Relaxed point defects in BaLu2S4 (Pnma)

Each is one defect in a periodic cell, named by the atoms that it adds and removes. Nearby atoms may have rearranged, and its site needn't be the most stable one. Unless it was free, the lattice is the bulk crystal's, which may come from another functional.

Ba in place of one S atom (Ba13Lu24S47, charge +2, atomic moments summing to 0.8 μB), relaxed in r2SCAN:
84
Lattice="0 -11.8769 0 -12.1688 0 0 0 0 -14.3009" pbc="T T T"
S -4.21 -10.89 -14.067
S -4.638 -6.947 -13.949
S -4.635 -2.953 -13.947
Ba -9.628 -10.901 -13.492
S -1.183 -6.761 -13.253
S -1.189 -3.138 -13.254
S -0.811 -10.889 -13.085
Lu -6.391 -10.886 -12.895
Lu -7.056 -6.921 -12.847
Lu -7.054 -2.974 -12.847
Lu -11.401 -4.948 -12.735
Lu -11.749 -8.541 -12.624
Lu -11.757 -1.36 -12.628
S -9.706 -6.982 -12.073
S -9.707 -2.902 -12.075
Ba -3.153 -8.865 -11.854
Ba -3.287 -4.954 -11.869
Ba -3.154 -1.037 -11.854
S -6.383 -8.919 -11.19
S -6.45 -4.948 -11.175
S -6.382 -0.974 -11.19
S -0.348 -8.893 -10.169
S -0.317 -4.948 -10.241
S -0.346 -1.002 -10.171
Ba -9.274 -4.946 -9.469
S -3.605 -10.888 -9.377
Ba -9.266 -8.886 -9.407
Ba -9.267 -1.001 -9.404
S -3.605 -6.922 -9.334
S -3.606 -2.977 -9.338
Lu -5.345 -4.949 -8.655
Lu -5.315 -0.998 -8.65
Lu -5.315 -8.9 -8.648
Lu -1.024 -10.887 -8.504
Lu -0.992 -6.893 -8.528
Lu -0.992 -3.003 -8.529
S -7.091 -10.886 -8.24
S -7.105 -6.931 -8.223
S -7.106 -2.966 -8.223
S -10.732 -10.886 -7.459
S -10.714 -6.921 -7.448
S -10.713 -2.975 -7.45
S -1.5 -8.897 -6.775
S -1.48 -4.947 -6.759
S -1.5 -0.999 -6.776
S -5.095 -8.898 -6.038
S -5.11 -4.947 -6.041
S -5.094 -0.997 -6.039
Lu -11.228 -8.905 -5.693
Lu -11.185 -4.947 -5.675
Lu -11.229 -0.991 -5.694
Lu -6.831 -10.886 -5.634
Lu -6.882 -6.916 -5.592
Lu -6.883 -2.978 -5.593
S -8.594 -8.9 -4.948
S -8.595 -0.994 -4.947
Ba -2.931 -10.886 -4.791
Ba -2.955 -6.92 -4.803
S -8.594 -4.948 -4.846
Ba -2.954 -2.977 -4.804
S -11.864 -10.887 -3.984
S -11.854 -6.937 -4.013
S -11.855 -2.96 -4.013
S -5.76 -10.888 -3.094
S -5.807 -6.929 -3.075
S -5.806 -2.974 -3.074
Ba -8.975 -10.884 -2.614
Ba -9.01 -6.945 -2.304
Ba -9.009 -2.95 -2.305
S -2.458 -1.003 -2.254
S -2.46 -8.897 -2.247
S -2.519 -4.951 -2.239
Lu -0.775 -6.89 -1.592
Lu -0.777 -3.015 -1.593
Lu -0.788 -10.89 -1.49
Lu -5.034 -8.872 -1.496
Lu -5.031 -1.028 -1.498
Lu -5.128 -4.95 -1.403
S -11.159 -4.949 -1.057
S -11.161 -8.891 -0.944
S -11.165 -1.012 -0.948
S -7.468 -9.038 -0.274
S -7.58 -4.947 -0.306
S -7.461 -0.865 -0.28

Ba in place of one S atom (Ba13Lu24S47, charge +4), loosely relaxed in r2SCAN:
84
Lattice="0 -11.8769 0 -12.1688 0 0 0 0 -14.3009" pbc="T T T"
S -4.562 -10.888 -14.021
S -4.547 -6.915 -14.022
S -4.545 -2.985 -14.02
S -0.984 -10.889 -13.226
S -0.981 -6.948 -13.098
S -0.98 -2.946 -13.1
Lu -6.992 -10.887 -12.931
Lu -6.966 -6.91 -12.906
Lu -6.965 -2.988 -12.907
Lu -11.376 -8.925 -12.81
Lu -11.371 -0.972 -12.813
Lu -11.375 -4.948 -12.721
S -9.616 -6.911 -12.173
S -9.614 -2.989 -12.176
S -9.617 -10.887 -12.124
Ba -3.168 -8.902 -12.014
Ba -3.166 -0.998 -12.014
Ba -3.146 -4.949 -11.936
S -6.337 -8.907 -11.232
S -6.344 -4.947 -11.198
S -6.333 -0.989 -11.233
S -0.143 -9.018 -10.157
S -0.197 -4.946 -10.187
S -0.142 -0.877 -10.157
Ba -9.1 -8.739 -9.82
Ba -9.097 -1.161 -9.828
S -3.746 -10.889 -9.475
Ba -9.211 -4.95 -9.486
S -3.523 -6.975 -9.339
S -3.522 -2.923 -9.337
Lu -1.331 -10.886 -8.743
Lu -5.351 -8.836 -8.723
Lu -5.248 -4.949 -8.712
Lu -5.352 -1.063 -8.723
Lu -0.902 -6.947 -8.592
Lu -0.901 -2.947 -8.59
S -7.082 -6.9 -8.254
S -7.083 -2.999 -8.253
S -7.286 -10.888 -8.201
S -10.633 -7.067 -7.385
S -10.633 -2.824 -7.381
Ba -10.129 -10.898 -7.091
S -1.431 -4.947 -6.854
S -1.261 -9.031 -6.802
S -1.259 -0.863 -6.8
S -5.076 -8.91 -6.108
S -5.114 -4.949 -6.081
S -5.076 -0.987 -6.107
Lu -11.15 -4.948 -5.794
Lu -6.886 -6.91 -5.61
Lu -6.887 -2.988 -5.61
Lu -6.712 -10.887 -5.523
Lu -11.354 -8.514 -5.267
Lu -11.358 -1.381 -5.257
S -8.688 -8.979 -4.996
S -8.688 -0.92 -4.991
S -8.598 -4.948 -4.898
Ba -2.914 -10.886 -4.798
Ba -2.983 -6.905 -4.822
Ba -2.984 -2.991 -4.822
S -11.754 -10.884 -4.159
S -11.984 -6.62 -3.892
S -11.987 -3.283 -3.89
S -5.782 -10.89 -3.1
S -5.83 -6.95 -3.14
S -5.828 -2.95 -3.141
Ba -8.991 -10.887 -2.28
S -2.486 -8.908 -2.308
S -2.487 -0.988 -2.309
Ba -9.02 -6.891 -2.244
S -2.558 -4.951 -2.244
Ba -9.019 -3.006 -2.243
Lu -0.799 -10.886 -1.549
Lu -5.098 -8.892 -1.464
Lu -5.132 -4.949 -1.494
Lu -5.099 -1.009 -1.462
Lu -0.891 -6.906 -1.418
Lu -0.894 -2.993 -1.42
S -11.213 -8.892 -1.142
S -11.215 -1.008 -1.144
S -11.237 -4.949 -1.016
S -7.528 -8.898 -0.347
S -7.534 -4.949 -0.33
S -7.53 -0.998 -0.346

Ba in place of one S atom (Ba13Lu24S47, charge +3, atomic moments summing to 0.3 μB), relaxed in r2SCAN:
84
Lattice="0 -11.8769 0 -12.1688 0 0 0 0 -14.3009" pbc="T T T"
S -4.186 -10.887 -14.064
S -4.634 -6.949 -13.946
S -4.633 -2.95 -13.945
Ba -9.6 -10.891 -13.474
S -1.18 -6.759 -13.258
S -1.184 -3.14 -13.26
S -0.799 -10.888 -13.087
Lu -6.368 -10.886 -12.915
Lu -7.048 -6.925 -12.846
Lu -7.047 -2.972 -12.846
Lu -11.392 -4.948 -12.729
Lu -11.763 -8.543 -12.614
Lu -11.77 -1.356 -12.619
S -9.71 -7.01 -12.077
S -9.711 -2.879 -12.078
Ba -3.296 -4.95 -11.861
Ba -3.164 -8.862 -11.842
Ba -3.165 -1.035 -11.841
S -6.4 -8.935 -11.195
S -6.459 -4.948 -11.177
S -6.4 -0.961 -11.195
S -0.348 -8.895 -10.169
S -0.309 -4.948 -10.249
S -0.347 -1.001 -10.171
S -3.608 -10.887 -9.383
Ba -9.272 -8.891 -9.373
Ba -9.271 -4.948 -9.439
Ba -9.274 -1.004 -9.372
S -3.607 -6.923 -9.34
S -3.607 -2.975 -9.341
Lu -5.345 -4.949 -8.653
Lu -5.319 -8.901 -8.647
Lu -5.32 -0.997 -8.648
Lu -1.029 -10.887 -8.502
Lu -0.993 -6.893 -8.528
Lu -0.993 -3.003 -8.529
S -7.092 -10.887 -8.241
S -7.105 -6.931 -8.226
S -7.106 -2.965 -8.227
S -10.739 -10.887 -7.455
S -10.716 -6.92 -7.445
S -10.716 -2.977 -7.446
S -1.502 -8.895 -6.78
S -1.481 -4.948 -6.765
S -1.502 -1.001 -6.78
S -5.097 -8.899 -6.041
S -5.113 -4.949 -6.044
S -5.096 -0.998 -6.042
Lu -11.233 -8.907 -5.689
Lu -11.188 -4.949 -5.67
Lu -11.233 -0.99 -5.69
Lu -6.83 -10.887 -5.636
Lu -6.882 -6.918 -5.595
Lu -6.882 -2.978 -5.595
S -8.597 -8.901 -4.954
S -8.597 -0.994 -4.954
S -8.595 -4.948 -4.85
Ba -2.93 -10.887 -4.803
Ba -2.958 -6.918 -4.814
Ba -2.958 -2.978 -4.815
S -11.864 -10.887 -3.981
S -11.853 -6.939 -4.01
S -11.853 -2.959 -4.011
S -5.752 -10.889 -3.095
S -5.807 -6.927 -3.073
S -5.806 -2.973 -3.072
Ba -8.966 -10.886 -2.624
S -2.455 -8.896 -2.251
Ba -9.004 -6.945 -2.316
Ba -9.004 -2.951 -2.315
S -2.456 -1.004 -2.251
S -2.516 -4.95 -2.234
Lu -0.776 -6.889 -1.605
Lu -0.777 -3.012 -1.607
Lu -0.795 -10.889 -1.499
Lu -5.029 -8.87 -1.506
Lu -5.029 -1.03 -1.505
Lu -5.129 -4.949 -1.406
S -11.162 -4.95 -1.049
S -11.155 -8.903 -0.934
S -11.156 -0.999 -0.935
S -7.462 -9.04 -0.281
S -7.583 -4.948 -0.299
S -7.46 -0.859 -0.282

Ba in place of one Lu atom (Ba13Lu23S48, charge -1), relaxed in r2SCAN:
84
Lattice="0 -11.8769 0 -12.1688 0 0 0 0 -14.3009" pbc="T T T"
S -4.583 -6.922 -13.974
S -4.582 -2.979 -13.975
S -4.575 -10.89 -13.941
S -0.98 -10.889 -13.222
S -0.986 -6.935 -13.2
S -0.985 -2.962 -13.2
Lu -7.016 -6.925 -12.863
Lu -7.014 -2.973 -12.864
Lu -7.007 -10.888 -12.848
Lu -11.377 -8.912 -12.761
Lu -11.373 -0.985 -12.759
Lu -11.388 -4.949 -12.73
S -9.64 -10.886 -12.073
S -9.648 -6.926 -12.078
S -9.647 -2.974 -12.078
Ba -3.131 -8.91 -11.971
Ba -3.15 -4.951 -11.977
Ba -3.132 -0.993 -11.971
S -6.319 -8.86 -11.249
S -6.377 -4.949 -11.19
S -6.319 -1.036 -11.249
S -0.256 -8.923 -10.251
S -0.284 -4.949 -10.252
S -0.258 -0.976 -10.251
Ba -9.218 -8.89 -9.517
Ba -9.234 -4.95 -9.479
Ba -9.218 -1.01 -9.519
S -3.496 -10.889 -9.395
S -3.553 -6.905 -9.437
S -3.553 -2.997 -9.436
S -6.986 -10.888 -8.661
Lu -5.25 -8.89 -8.731
Lu -5.302 -4.95 -8.699
Lu -5.248 -1.01 -8.731
Lu -0.907 -10.889 -8.561
Lu -0.958 -6.937 -8.597
Lu -0.957 -2.961 -8.597
S -7.083 -6.929 -8.241
S -7.083 -2.97 -8.24
S -10.702 -6.923 -7.478
S -10.703 -2.977 -7.477
S -10.579 -10.888 -7.399
S -1.481 -8.911 -6.83
S -1.474 -4.949 -6.846
S -1.481 -0.988 -6.83
S -5.029 -8.774 -6.136
S -5.097 -4.95 -6.067
S -5.027 -1.123 -6.137
Ba -7.231 -10.887 -5.761
Lu -11.242 -8.868 -5.662
Lu -11.203 -4.951 -5.695
Lu -11.242 -1.031 -5.66
Lu -6.87 -6.903 -5.578
Lu -6.868 -2.993 -5.577
Ba -3.04 -10.888 -4.853
S -8.6 -4.947 -4.888
Ba -2.94 -6.909 -4.815
Ba -2.941 -2.989 -4.814
S -8.784 -8.6 -4.734
S -8.783 -1.299 -4.734
S -11.908 -10.887 -4.044
S -11.955 -6.888 -4.029
S -11.954 -3.013 -4.03
S -5.788 -6.93 -3.084
S -5.787 -2.974 -3.085
S -5.748 -10.888 -3.019
Ba -9.001 -10.888 -2.332
Ba -9.045 -6.878 -2.258
Ba -9.044 -3.018 -2.257
S -2.512 -8.911 -2.246
S -2.514 -4.951 -2.212
S -2.514 -0.989 -2.246
Lu -0.795 -10.89 -1.569
Lu -0.806 -6.937 -1.538
Lu -0.806 -2.964 -1.539
Lu -5.119 -8.921 -1.43
Lu -5.111 -4.951 -1.446
Lu -5.119 -0.979 -1.433
S -11.181 -8.914 -1.091
S -11.214 -4.95 -1.054
S -11.181 -0.988 -1.089
S -7.562 -8.909 -0.317
S -7.534 -4.949 -0.306
S -7.562 -0.988 -0.316

Lu in place of one S atom (Ba12Lu25S47, charge +1, atomic moments summing to 1 μB), relaxed in r2SCAN:
84
Lattice="0 -11.8769 0 -12.1688 0 0 0 0 -14.3009" pbc="T T T"
Lu -9.555 -10.883 -14.004
S -4.434 -10.894 -14.024
S -4.664 -6.951 -13.962
S -4.663 -2.952 -13.962
S -0.993 -10.893 -13.166
S -1.083 -6.868 -13.228
S -1.08 -3.033 -13.226
Lu -7.094 -6.924 -12.851
Lu -7.094 -2.974 -12.851
Lu -6.662 -10.893 -12.713
Lu -11.403 -4.954 -12.725
Lu -11.612 -8.766 -12.59
Lu -11.614 -1.142 -12.579
S -9.702 -6.955 -12.036
S -9.705 -2.951 -12.036
Ba -3.163 -8.888 -11.922
Ba -3.221 -4.954 -11.939
Ba -3.167 -1.019 -11.92
S -6.349 -8.836 -11.153
S -6.424 -4.95 -11.201
S -6.343 -1.066 -11.15
S -0.329 -8.918 -10.155
S -0.319 -4.95 -10.231
S -0.337 -0.985 -10.154
Ba -9.233 -8.908 -9.471
Ba -9.255 -4.946 -9.47
Ba -9.23 -0.979 -9.482
S -3.586 -10.889 -9.385
S -3.578 -6.916 -9.369
S -3.577 -2.988 -9.368
Lu -5.279 -8.887 -8.665
Lu -5.321 -4.95 -8.686
Lu -5.276 -1.015 -8.663
Lu -1.016 -10.888 -8.499
Lu -0.985 -6.899 -8.538
Lu -0.984 -3.002 -8.534
S -7.058 -10.889 -8.278
S -7.085 -6.928 -8.226
S -7.084 -2.972 -8.225
S -10.712 -10.886 -7.472
S -10.703 -6.922 -7.46
S -10.701 -2.975 -7.465
S -1.501 -8.892 -6.769
S -1.47 -4.951 -6.753
S -1.503 -1.007 -6.769
S -5.072 -4.95 -6.058
S -5.068 -8.896 -6.048
S -5.067 -1.002 -6.046
Lu -6.806 -10.888 -5.691
Lu -11.226 -8.901 -5.715
Lu -11.18 -4.946 -5.679
Lu -11.225 -0.999 -5.721
Lu -6.853 -6.908 -5.603
Lu -6.853 -2.99 -5.603
S -8.575 -8.887 -5.024
S -8.576 -1.011 -5.024
S -8.581 -4.949 -4.867
Ba -2.925 -10.887 -4.777
Ba -2.936 -6.921 -4.766
Ba -2.936 -2.98 -4.769
S -11.865 -10.891 -4.018
S -11.84 -6.944 -4.001
S -11.839 -2.949 -3.998
S -5.763 -10.889 -3.126
S -5.803 -6.946 -3.08
S -5.801 -2.963 -3.08
Ba -8.93 -10.889 -2.775
Ba -8.998 -6.952 -2.328
Ba -8.997 -2.944 -2.326
S -2.477 -8.899 -2.209
S -2.495 -4.953 -2.19
S -2.475 -1.008 -2.216
Lu -0.794 -10.891 -1.508
Lu -0.755 -6.912 -1.544
Lu -0.757 -2.999 -1.543
Lu -5.098 -8.918 -1.443
Lu -5.146 -4.952 -1.417
Lu -5.099 -0.986 -1.445
S -11.147 -4.952 -1.056
S -11.091 -8.99 -0.956
S -11.083 -0.909 -0.95
S -7.587 -9.056 -0.288
S -7.593 -4.95 -0.324
S -7.583 -0.848 -0.29

Lu in place of one S atom (Ba12Lu25S47, charge +3), loosely relaxed in r2SCAN:
84
Lattice="0 -11.8769 0 -12.1688 0 0 0 0 -14.3009" pbc="T T T"
Lu -9.603 -10.889 -14.112
S -4.431 -10.891 -13.977
S -4.68 -6.963 -13.961
S -4.681 -2.94 -13.961
S -0.904 -10.89 -13.154
S -1.056 -6.88 -13.233
S -1.056 -3.021 -13.233
Lu -7.085 -6.913 -12.817
Lu -7.086 -2.989 -12.815
Lu -6.637 -10.889 -12.715
Lu -11.39 -4.949 -12.718
Lu -11.59 -8.735 -12.556
Lu -11.591 -1.166 -12.556
S -9.694 -6.958 -12.03
S -9.696 -2.942 -12.029
Ba -3.149 -8.876 -11.899
Ba -3.222 -4.952 -11.938
Ba -3.147 -1.027 -11.897
S -6.349 -8.856 -11.155
S -6.42 -4.952 -11.189
S -6.346 -1.045 -11.155
S -0.315 -8.919 -10.158
S -0.312 -4.949 -10.243
S -0.315 -0.984 -10.161
S -3.572 -10.888 -9.405
Ba -9.232 -8.916 -9.434
S -3.569 -6.912 -9.374
Ba -9.251 -4.946 -9.444
S -3.567 -2.992 -9.374
Ba -9.231 -0.987 -9.434
Lu -5.255 -8.888 -8.658
Lu -5.309 -4.95 -8.674
Lu -5.251 -1.014 -8.661
Lu -1.013 -10.892 -8.507
Lu -0.979 -6.895 -8.54
Lu -0.978 -3.003 -8.541
S -7.042 -10.89 -8.295
S -7.074 -6.933 -8.232
S -7.073 -2.967 -8.231
S -10.714 -10.89 -7.471
S -10.698 -6.918 -7.451
S -10.701 -2.981 -7.45
S -1.517 -8.896 -6.787
S -1.473 -4.948 -6.762
S -1.517 -1.007 -6.784
S -5.068 -8.895 -6.043
S -5.078 -4.95 -6.046
S -5.069 -1.008 -6.044
Lu -6.79 -10.889 -5.719
Lu -11.247 -8.905 -5.73
Lu -11.192 -4.95 -5.661
Lu -11.248 -0.995 -5.726
Lu -6.857 -6.907 -5.609
Lu -6.858 -2.993 -5.608
S -8.586 -8.886 -5.064
S -8.587 -1.012 -5.064
S -8.588 -4.951 -4.863
Ba -2.931 -10.892 -4.797
Ba -2.938 -6.92 -4.788
Ba -2.94 -2.979 -4.788
S -11.888 -10.887 -4.007
S -11.844 -6.966 -3.992
S -11.845 -2.937 -3.99
S -5.772 -10.89 -3.12
S -5.823 -6.957 -3.066
S -5.822 -2.947 -3.065
Ba -8.943 -10.887 -2.876
Ba -9.003 -6.946 -2.333
Ba -9 -2.949 -2.334
S -2.484 -8.899 -2.204
S -2.508 -4.95 -2.186
S -2.488 -1.007 -2.204
Lu -0.777 -6.891 -1.569
Lu -0.776 -3.009 -1.567
Lu -0.833 -10.892 -1.516
Lu -5.09 -8.914 -1.459
Lu -5.089 -0.988 -1.459
Lu -5.165 -4.951 -1.416
S -11.16 -4.951 -1.057
S -11.074 -9.01 -0.953
S -11.071 -0.895 -0.952
S -7.604 -4.95 -0.3
S -7.617 -9.104 -0.246
S -7.616 -0.798 -0.239

Lu in place of one S atom (Ba12Lu25S47, charge +5), relaxed in r2SCAN:
84
Lattice="0 -11.8769 0 -12.1688 0 0 0 0 -14.3009" pbc="T T T"
S -4.574 -10.889 -13.999
S -4.583 -6.915 -14.005
S -4.584 -2.985 -14.003
S -1.001 -6.95 -13.152
S -1.001 -2.947 -13.152
S -1.02 -10.89 -13.144
Lu -7.018 -10.889 -12.906
Lu -7.013 -6.913 -12.89
Lu -7.015 -2.985 -12.893
Lu -11.387 -8.912 -12.81
Lu -11.396 -4.949 -12.762
Lu -11.383 -0.989 -12.809
S -9.652 -6.921 -12.163
S -9.651 -2.98 -12.161
S -9.648 -10.888 -12.142
Ba -3.193 -8.896 -11.996
Ba -3.164 -4.951 -11.983
Ba -3.193 -1.006 -11.996
S -6.407 -8.923 -11.194
S -6.378 -4.947 -11.203
S -6.407 -0.975 -11.194
S -0.237 -8.995 -10.204
S -0.254 -4.95 -10.247
S -0.241 -0.907 -10.205
Ba -9.217 -8.794 -9.751
Ba -9.217 -1.106 -9.752
Ba -9.229 -4.951 -9.559
S -3.78 -10.889 -9.424
S -3.582 -6.94 -9.386
S -3.583 -2.961 -9.387
Lu -5.351 -8.778 -8.757
Lu -5.351 -1.123 -8.759
Lu -1.312 -10.889 -8.729
Lu -5.321 -4.95 -8.736
Lu -0.971 -6.922 -8.647
Lu -0.972 -2.979 -8.648
S -7.127 -6.911 -8.238
S -7.127 -2.989 -8.239
S -7.548 -10.888 -7.998
S -10.659 -7 -7.48
S -10.66 -2.9 -7.483
S -1.423 -8.949 -6.851
S -1.452 -4.95 -6.872
S -1.421 -0.953 -6.85
Lu -9.484 -10.882 -6.277
S -5.028 -8.882 -6.137
S -5.085 -4.95 -6.102
S -5.025 -1.018 -6.138
Lu -11.172 -4.948 -5.809
Lu -6.839 -6.861 -5.614
Lu -6.84 -3.039 -5.616
Lu -6.453 -10.891 -5.471
Lu -11.444 -8.449 -5.518
Lu -11.44 -1.448 -5.521
S -8.626 -8.944 -4.97
S -8.621 -0.947 -4.976
S -8.601 -4.949 -4.916
Ba -2.833 -10.888 -4.796
Ba -2.974 -6.883 -4.799
Ba -2.973 -3.017 -4.799
S -11.544 -10.888 -4.593
S -11.968 -6.67 -3.946
S -11.968 -3.226 -3.945
S -5.835 -6.957 -3.137
S -5.834 -2.944 -3.139
S -5.76 -10.889 -3.049
S -2.493 -8.92 -2.316
Ba -9.038 -2.996 -2.25
S -2.495 -0.978 -2.318
Ba -9.003 -10.889 -2.209
Ba -9.042 -6.9 -2.248
S -2.58 -4.951 -2.224
Lu -0.891 -6.906 -1.457
Lu -5.167 -4.949 -1.476
Lu -0.896 -2.994 -1.456
Lu -0.909 -10.889 -1.381
Lu -5.103 -8.878 -1.427
Lu -5.103 -1.024 -1.428
S -11.262 -8.945 -1.172
S -11.263 -0.959 -1.171
S -11.243 -4.947 -1.065
S -7.548 -8.899 -0.336
S -7.575 -4.95 -0.329
S -7.548 -0.999 -0.338

Lu in place of one S atom (Ba12Lu25S47, charge +2, atomic moments summing to 0.5 μB), loosely relaxed in r2SCAN:
84
Lattice="0 -11.8769 0 -12.1688 0 0 0 0 -14.3009" pbc="T T T"
Lu -9.556 -10.915 -13.991
S -4.41 -10.89 -14.024
S -4.666 -6.95 -13.963
S -4.67 -2.949 -13.962
S -0.955 -10.884 -13.157
S -1.089 -6.852 -13.241
S -1.097 -3.06 -13.245
Lu -7.086 -6.923 -12.848
Lu -7.087 -2.986 -12.84
Lu -6.62 -10.877 -12.701
Lu -11.398 -4.946 -12.721
Lu -11.621 -8.719 -12.583
Lu -11.625 -1.181 -12.605
S -9.694 -6.944 -12.032
S -9.695 -2.955 -12.028
Ba -3.172 -8.877 -11.914
Ba -3.23 -4.952 -11.935
Ba -3.169 -1.026 -11.916
S -6.421 -4.955 -11.193
S -6.356 -1.064 -11.152
S -6.349 -8.827 -11.146
S -0.323 -8.917 -10.16
S -0.313 -4.951 -10.233
S -0.32 -0.982 -10.167
Ba -9.224 -8.888 -9.453
Ba -9.247 -4.949 -9.45
S -3.586 -10.889 -9.4
S -3.576 -6.912 -9.373
S -3.576 -2.987 -9.374
Ba -9.225 -1.009 -9.448
Lu -5.272 -8.886 -8.659
Lu -5.317 -4.949 -8.679
Lu -5.272 -1.013 -8.663
Lu -1.019 -10.89 -8.507
Lu -0.986 -6.897 -8.537
Lu -0.983 -3 -8.539
S -7.058 -10.888 -8.281
S -7.079 -6.927 -8.222
S -7.079 -2.971 -8.224
S -10.714 -10.889 -7.482
S -10.702 -6.92 -7.463
S -10.701 -2.98 -7.463
S -1.505 -8.895 -6.778
S -1.469 -4.95 -6.756
S -1.504 -1.005 -6.777
S -5.076 -4.95 -6.051
S -5.075 -8.899 -6.043
S -5.074 -1.003 -6.046
Lu -6.807 -10.889 -5.689
Lu -11.231 -8.899 -5.731
Lu -11.182 -4.95 -5.675
Lu -11.23 -1.001 -5.728
Lu -6.856 -6.905 -5.599
Lu -6.858 -2.993 -5.6
S -8.584 -8.888 -5.025
S -8.583 -1.011 -5.019
S -8.586 -4.95 -4.855
Ba -2.925 -10.888 -4.785
Ba -2.938 -6.925 -4.78
Ba -2.937 -2.976 -4.78
S -11.869 -10.887 -4.028
S -11.84 -6.953 -4.003
S -11.84 -2.951 -4.003
S -5.775 -10.889 -3.119
S -5.806 -6.946 -3.077
S -5.809 -2.957 -3.075
Ba -8.955 -10.88 -2.797
Ba -8.995 -6.955 -2.321
Ba -9.002 -2.947 -2.32
S -2.477 -8.896 -2.21
S -2.498 -4.952 -2.203
S -2.476 -1.006 -2.213
Lu -0.766 -6.904 -1.561
Lu -0.765 -3 -1.557
Lu -0.794 -10.892 -1.519
Lu -5.098 -8.918 -1.445
Lu -5.142 -4.951 -1.423
Lu -5.093 -0.984 -1.449
S -11.15 -4.955 -1.055
S -11.094 -0.91 -0.966
S -11.08 -9 -0.942
S -7.583 -9.077 -0.269
S -7.589 -4.95 -0.324
S -7.581 -0.836 -0.262

Lu in place of one S atom (Ba12Lu25S47, charge +4, atomic moments summing to 0.4 μB), loosely relaxed in r2SCAN:
84
Lattice="0 -11.8769 0 -12.1688 0 0 0 0 -14.3009" pbc="T T T"
Lu -9.65 -10.889 -14.103
S -4.345 -10.89 -14.008
S -4.683 -6.973 -13.956
S -4.681 -2.93 -13.956
S -1.108 -6.836 -13.258
S -1.108 -3.063 -13.259
S -0.763 -10.89 -13.136
Lu -6.533 -10.889 -12.764
Lu -7.076 -6.907 -12.813
Lu -7.076 -2.995 -12.813
Lu -11.385 -4.949 -12.723
Lu -11.646 -8.612 -12.585
Lu -11.644 -1.289 -12.583
S -9.695 -6.965 -12.029
S -9.694 -2.935 -12.028
Ba -3.153 -8.879 -11.883
Ba -3.262 -4.952 -11.925
Ba -3.15 -1.024 -11.882
S -6.379 -8.876 -11.159
S -6.435 -4.951 -11.173
S -6.374 -1.026 -11.159
S -0.311 -4.951 -10.259
S -0.289 -8.917 -10.175
S -0.289 -0.985 -10.174
S -3.575 -10.89 -9.41
Ba -9.227 -8.888 -9.36
S -3.567 -6.913 -9.381
Ba -9.251 -4.951 -9.422
S -3.568 -2.99 -9.382
Ba -9.225 -1.011 -9.363
Lu -5.255 -8.884 -8.661
Lu -5.302 -4.951 -8.657
Lu -5.253 -1.018 -8.661
Lu -1.014 -10.89 -8.514
Lu -0.979 -6.891 -8.543
Lu -0.98 -3.01 -8.543
S -7.037 -10.889 -8.293
S -7.067 -6.927 -8.228
S -7.068 -2.974 -8.229
S -10.724 -10.89 -7.465
S -10.705 -6.915 -7.444
S -10.706 -2.985 -7.443
S -1.512 -8.897 -6.799
S -1.47 -4.951 -6.765
S -1.51 -1.004 -6.798
S -5.069 -8.895 -6.047
S -5.079 -4.951 -6.035
S -5.069 -1.007 -6.047
Lu -6.781 -10.889 -5.717
Lu -11.25 -8.902 -5.723
Lu -11.186 -4.951 -5.659
Lu -11.249 -0.999 -5.719
Lu -6.859 -6.907 -5.606
Lu -6.859 -2.994 -5.605
S -8.587 -8.892 -5.073
S -8.585 -1.008 -5.069
S -8.587 -4.95 -4.856
Ba -2.929 -10.89 -4.804
Ba -2.945 -6.927 -4.804
Ba -2.945 -2.974 -4.803
S -11.883 -10.887 -3.999
S -11.847 -6.962 -3.992
S -11.846 -2.94 -3.99
S -5.77 -10.891 -3.104
S -5.829 -6.954 -3.06
S -5.828 -2.948 -3.059
Ba -8.935 -10.884 -2.88
Ba -8.997 -6.949 -2.34
Ba -8.995 -2.948 -2.339
S -2.476 -8.894 -2.2
S -2.529 -4.953 -2.204
S -2.477 -1.008 -2.199
Lu -0.791 -6.865 -1.598
Lu -0.793 -3.038 -1.598
Lu -0.83 -10.889 -1.53
Lu -5.074 -8.903 -1.47
Lu -5.073 -0.999 -1.468
Lu -5.178 -4.95 -1.406
S -11.157 -4.951 -1.059
S -11.061 -8.998 -0.944
S -11.061 -0.906 -0.943
S -7.62 -4.951 -0.297
S -7.642 -9.137 -0.21
S -7.643 -0.766 -0.207
